Relaxed point defects in AgGeSiP3 (Cm)

Each is one defect in a periodic cell, named by the atoms that it adds and removes. Nearby atoms may have rearranged, and its site needn't be the most stable one. Unless it was free, the lattice is the bulk crystal's, which may come from another functional.

One P vacancy (Ag9Ge9P26Si9, charge -1), loosely relaxed in r2SCAN:
53
Lattice="0 -11.2603 0 10.2999 0 5.0329 -8.8146 -5.6301 5.0558" pbc="T T T"
Ag -0.057 -11.156 0.098
P -0.68 -9.306 1.497
P -0.664 -5.594 1.487
P -0.681 -1.873 1.49
Ge 3.391 -7.571 1.663
Ge -2.952 -5.692 1.71
Ge 3.408 -3.753 1.672
P 2.699 -9.494 2.801
P 2.673 -1.852 2.827
P -3.672 -11.276 2.898
P 2.709 -5.667 2.884
P -3.697 -3.824 2.925
P -3.613 -7.514 3.087
Si 0.48 -9.401 3.342
Si 0.475 -5.719 3.349
Si 0.461 -1.937 3.343
P 6.434 -9.524 4.484
P -6.484 -5.691 4.506
P 6.417 -1.879 4.524
P -6.39 -13.211 4.563
P -0.024 -11.313 4.582
P -6.385 -9.441 4.575
P -0.087 -7.551 4.632
P 6.384 -5.701 4.553
P -0.029 -3.872 4.617
Ag 3.943 -12.979 4.909
Ag 3.966 -9.352 4.877
Ag 3.919 -5.547 4.997
Ag -2.518 -11.142 5.06
Ag -2.496 -3.835 5.118
Ag -2.774 -6.746 5.86
P 3.355 -7.551 6.429
P 3.313 -3.66 6.421
P -3.106 -13.161 6.495
P 3.286 -11.218 6.486
P -3.089 -9.204 6.483
Ge -5.192 -5.692 6.493
Ge 1.007 -11.295 6.699
Ge 7.329 -9.357 6.709
Ge 1.07 -7.525 6.697
Ge 1.049 -3.822 6.72
Ge 7.332 -1.907 6.705
P 0.275 -13.189 7.918
P 0.282 -9.414 7.928
P 0.421 -5.686 8.009
Si -1.859 -5.722 8.12
Si 4.419 -7.536 8.341
Si 4.365 -3.834 8.326
Si -1.95 -13.23 8.375
Si 4.399 -11.309 8.355
Si -1.952 -9.405 8.382
Ag 1.458 -13.022 10.039
Ag 1.461 -9.301 10.047

One P vacancy (Ag9Ge9P26Si9, charge -3), loosely relaxed in r2SCAN:
53
Lattice="0 -11.2603 0 10.2999 0 5.0329 -8.8146 -5.6301 5.0558" pbc="T T T"
Ag -0.081 -10.946 0.087
P -0.636 -5.529 1.484
P -0.687 -1.749 1.474
P -0.831 -9.203 1.594
Ge 3.408 -3.793 1.691
Ge -2.934 -5.662 1.772
P 2.631 -9.47 2.838
P 2.674 -1.885 2.833
P -3.704 -11.21 2.852
P 2.743 -5.712 2.9
P -3.67 -3.733 2.878
Si 0.419 -9.384 3.34
P -3.539 -7.333 3.346
Si 0.502 -5.719 3.346
Si 0.465 -1.934 3.324
Si -5.814 -7.425 3.425
P 6.426 -9.738 4.318
P 6.399 -1.887 4.421
P -6.415 -13.176 4.564
P -0.052 -11.342 4.585
P -6.373 -9.39 4.595
P -0.037 -7.556 4.647
P 6.415 -5.796 4.566
P -6.462 -5.602 4.621
P 0.008 -3.87 4.594
Ag 3.941 -13.004 4.932
Ag 3.99 -9.347 4.869
Ag -2.553 -11.232 5.023
Ag 3.951 -5.588 5.029
Ag -2.467 -4.008 5.06
Ag -2.668 -6.892 5.687
P -3.12 -13.295 6.427
P 3.249 -11.232 6.503
P -3.093 -9.313 6.5
P 3.448 -7.581 6.509
P 3.332 -3.694 6.463
Ge 7.302 -13.069 6.63
Ge -5.079 -5.653 6.627
Ge -5.424 -13.249 6.71
Ge 0.971 -11.326 6.703
Ge 7.107 -9.147 6.668
Ge 1.142 -7.522 6.721
Ge 1.057 -3.835 6.716
Si -1.918 -5.795 7.846
P 0.246 -13.226 7.923
P 0.291 -9.429 7.932
P 0.391 -5.691 7.986
Si -1.999 -13.381 8.333
Si 4.401 -11.281 8.358
Si -1.947 -9.474 8.397
Si 4.405 -3.806 8.364
Ag 1.431 -13.033 10.057
Ag 1.467 -9.198 10.062

One P vacancy (Ag9Ge9P26Si9, charge -2, atomic moments summing to 0.6 μB), loosely relaxed in r2SCAN:
53
Lattice="0 -11.2603 0 10.2999 0 5.0329 -8.8146 -5.6301 5.0558" pbc="T T T"
P -0.666 -9.482 1.414
P -0.683 -5.641 1.416
P -0.721 -1.835 1.416
Ge 3.377 -7.566 1.666
Ge 3.406 -3.726 1.675
Ge -2.993 -1.947 1.735
Ge -2.941 -9.341 1.758
P 2.667 -9.518 2.749
P 2.682 -1.792 2.784
P -3.689 -11.281 2.945
P 2.697 -5.654 2.881
P -3.665 -7.456 3.033
P -3.785 -3.83 2.959
Si 0.473 -1.88 3.234
Si 0.473 -9.39 3.273
Si 0.455 -5.716 3.295
Si 6.833 -7.561 3.376
Si 6.881 -3.755 3.367
Si 7.588 -11.248 3.884
P -0.009 -3.762 4.421
P -0.034 -11.292 4.54
P -6.622 -5.692 4.539
P -6.429 -13.194 4.569
P -6.395 -9.414 4.578
P 0.121 -7.587 4.586
P 6.304 -5.662 4.571
P 6.348 -1.879 4.623
P 6.359 -9.434 4.662
Ag 3.86 -9.405 4.887
Ag -2.492 -14.985 5.033
Ag 3.844 -13.09 4.959
Ag -2.512 -11.138 5.111
Ag 3.851 -5.557 5.096
Ag -2.375 -7.22 5.156
P 3.243 -7.607 6.447
P -3.13 -13.176 6.543
P 3.233 -11.266 6.496
P -3.09 -9.202 6.544
Ge -5.129 -5.655 6.486
P 3.008 -3.728 6.481
Ge 0.929 -11.276 6.704
Ge 7.333 -5.651 6.714
P -1.344 -5.431 6.733
Ge 0.632 -3.962 6.692
Ge 0.931 -7.238 6.936
P 0.207 -13.215 7.885
P 0.26 -9.373 7.903
Si 4.353 -7.51 8.305
Si 4.233 -3.845 8.312
Si 4.369 -11.298 8.369
Ag 1.115 -5.64 9.638
Ag 1.391 -13.13 10.028
Ag 1.438 -9.32 10.046

One P vacancy (Ag9Ge9P26Si9, charge -1), relaxed in HSE06:
53
Lattice="0 -11.2603 0 10.2999 0 5.0329 -8.8146 -5.6301 5.0558" pbc="T T T"
Ag -0.032 -11.162 0.126
P -0.684 -9.298 1.505
P -0.669 -5.585 1.475
P -0.681 -1.882 1.511
P 2.693 -9.507 2.776
P 2.66 -1.854 2.819
P -3.675 -11.295 2.891
P 2.7 -5.67 2.855
P -3.7 -3.848 2.904
P -3.632 -7.549 3.01
Si 0.482 -9.407 3.345
Si 0.472 -5.732 3.333
Si 0.464 -1.95 3.359
P 6.442 -9.502 4.503
P -6.473 -5.694 4.478
P 6.384 -5.679 4.548
P -6.375 -13.211 4.558
P -0.016 -11.313 4.587
P -6.376 -9.43 4.56
P -0.097 -7.558 4.611
P -0.013 -3.88 4.615
P 6.436 -1.863 4.556
Ag 3.953 -12.979 4.902
Ag 3.972 -9.373 4.865
Ag 3.913 -5.555 4.989
Ag -2.46 -3.761 5.043
Ag -2.502 -11.155 5.066
Ag -2.842 -6.728 6.159
P 3.322 -7.556 6.406
P 3.306 -3.653 6.424
P -3.112 -13.179 6.504
P 3.276 -11.215 6.495
P -3.098 -9.2 6.477
Ge -5.227 -5.699 6.491
Ge -5.418 -13.205 6.712
Ge 1.003 -11.285 6.703
Ge -5.407 -9.377 6.715
Ge 7.334 -9.387 6.703
Ge 1.047 -7.508 6.676
Ge 7.349 -5.716 6.719
Ge 1.051 -3.818 6.722
Ge 7.345 -1.935 6.722
P 0.269 -13.182 7.904
P 0.27 -9.393 7.906
P 0.444 -5.673 8.019
Si -1.818 -5.704 8.206
Si 4.414 -7.543 8.301
Si 4.369 -3.837 8.318
Si -1.948 -13.206 8.376
Si 4.401 -11.31 8.357
Si -1.957 -9.384 8.374
Ag 1.469 -13.036 10.03
Ag 1.469 -9.295 10.031

One P vacancy (Ag9Ge9P26Si9, charge -3), relaxed in HSE06:
53
Lattice="0 -11.2603 0 10.2999 0 5.0329 -8.8146 -5.6301 5.0558" pbc="T T T"
Ag -0.089 -10.958 0.102
P -0.645 -5.538 1.493
P -0.699 -1.768 1.481
P -0.844 -9.202 1.609
Ge 3.391 -7.609 1.661
Ge 3.407 -3.772 1.694
Ge -2.934 -5.662 1.78
P -3.704 -11.199 2.832
P 2.633 -9.472 2.826
P 2.646 -1.86 2.815
P 2.729 -5.695 2.884
P -3.683 -3.729 2.86
Si 0.43 -9.379 3.339
Si 0.451 -1.952 3.333
Si -5.805 -7.417 3.43
P -3.536 -7.314 3.355
Si 0.496 -5.729 3.35
P 6.448 -9.75 4.316
P 6.422 -1.875 4.424
P -6.4 -13.178 4.567
P -0.036 -11.336 4.581
P -6.355 -9.384 4.594
P 6.43 -5.798 4.573
P -6.466 -5.598 4.631
P 0.006 -3.879 4.605
P -0.034 -7.559 4.654
Ag 3.95 -13.005 4.913
Ag 4.004 -9.37 4.862
Ag -2.548 -11.229 5.019
Ag 3.954 -5.604 5.025
Ag -2.475 -3.993 5.048
Ag -2.684 -6.895 5.705
P -3.128 -13.292 6.437
P 3.253 -11.236 6.506
P -3.099 -9.312 6.513
P 3.455 -7.599 6.516
P 3.329 -3.691 6.456
Ge 7.298 -13.069 6.635
Ge -5.085 -5.639 6.63
Ge 0.98 -11.33 6.701
Ge 7.094 -9.123 6.659
Ge 1.152 -7.52 6.714
Ge 1.061 -3.839 6.718
Si -1.909 -5.794 7.841
P 0.233 -13.226 7.907
P 0.284 -9.427 7.909
P 0.388 -5.696 7.979
Si -2.006 -13.386 8.341
Si 4.409 -11.283 8.362
Si -1.947 -9.47 8.406
Si 4.398 -3.813 8.361
Ag 1.431 -13.047 10.057
Ag 1.473 -9.216 10.054

One P vacancy (Ag9Ge9P26Si9, atomic moments summing to 0.6 μB), loosely relaxed in HSE06:
53
Lattice="0 -11.2603 0 10.2999 0 5.0329 -8.8146 -5.6301 5.0558" pbc="T T T"
Ag -0.055 -11.182 0.116
P -0.678 -9.309 1.495
P -0.664 -5.598 1.467
P -0.679 -1.891 1.495
Ge -2.943 -5.7 1.699
P 2.703 -9.509 2.77
P 2.664 -1.849 2.806
P -3.652 -11.286 2.883
P 2.702 -5.676 2.856
P -3.68 -3.828 2.916
P -3.605 -7.528 3.042
Si 0.493 -9.414 3.334
Si 0.473 -5.724 3.328
Si 0.466 -1.962 3.344
P 6.46 -9.513 4.496
P -6.483 -5.661 4.484
P 6.433 -1.858 4.538
P -6.369 -13.178 4.56
P -0.021 -11.323 4.565
P -6.376 -9.401 4.569
P -0.086 -7.559 4.598
P 6.396 -5.693 4.556
P -0.034 -3.884 4.609
Ag 3.944 -13.038 4.918
Ag 3.977 -9.439 4.885
Ag 3.917 -5.616 5.008
Ag -2.506 -11.144 5.063
Ag -2.488 -3.823 5.106
Ag -2.824 -6.753 5.982
P 3.328 -7.627 6.42
P 3.3 -3.704 6.422
P -3.097 -13.172 6.49
P 3.275 -11.274 6.492
P -3.09 -9.205 6.487
Ge -5.195 -5.693 6.487
Ge -5.397 -13.201 6.718
Ge 0.964 -11.282 6.689
Ge -5.395 -9.377 6.726
Ge 7.34 -9.368 6.704
Ge 1.023 -7.519 6.676
Ge 1.013 -3.818 6.713
Ge 7.346 -1.929 6.706
P 0.275 -13.178 7.909
P 0.272 -9.396 7.918
P 0.422 -5.677 8.009
Si -1.857 -5.703 8.143
Si 4.442 -7.519 8.336
Si 4.397 -3.808 8.337
Si -1.95 -13.215 8.373
Si 4.436 -11.28 8.379
Si -1.956 -9.389 8.388
Ag 1.47 -13.048 10.038
Ag 1.466 -9.314 10.042
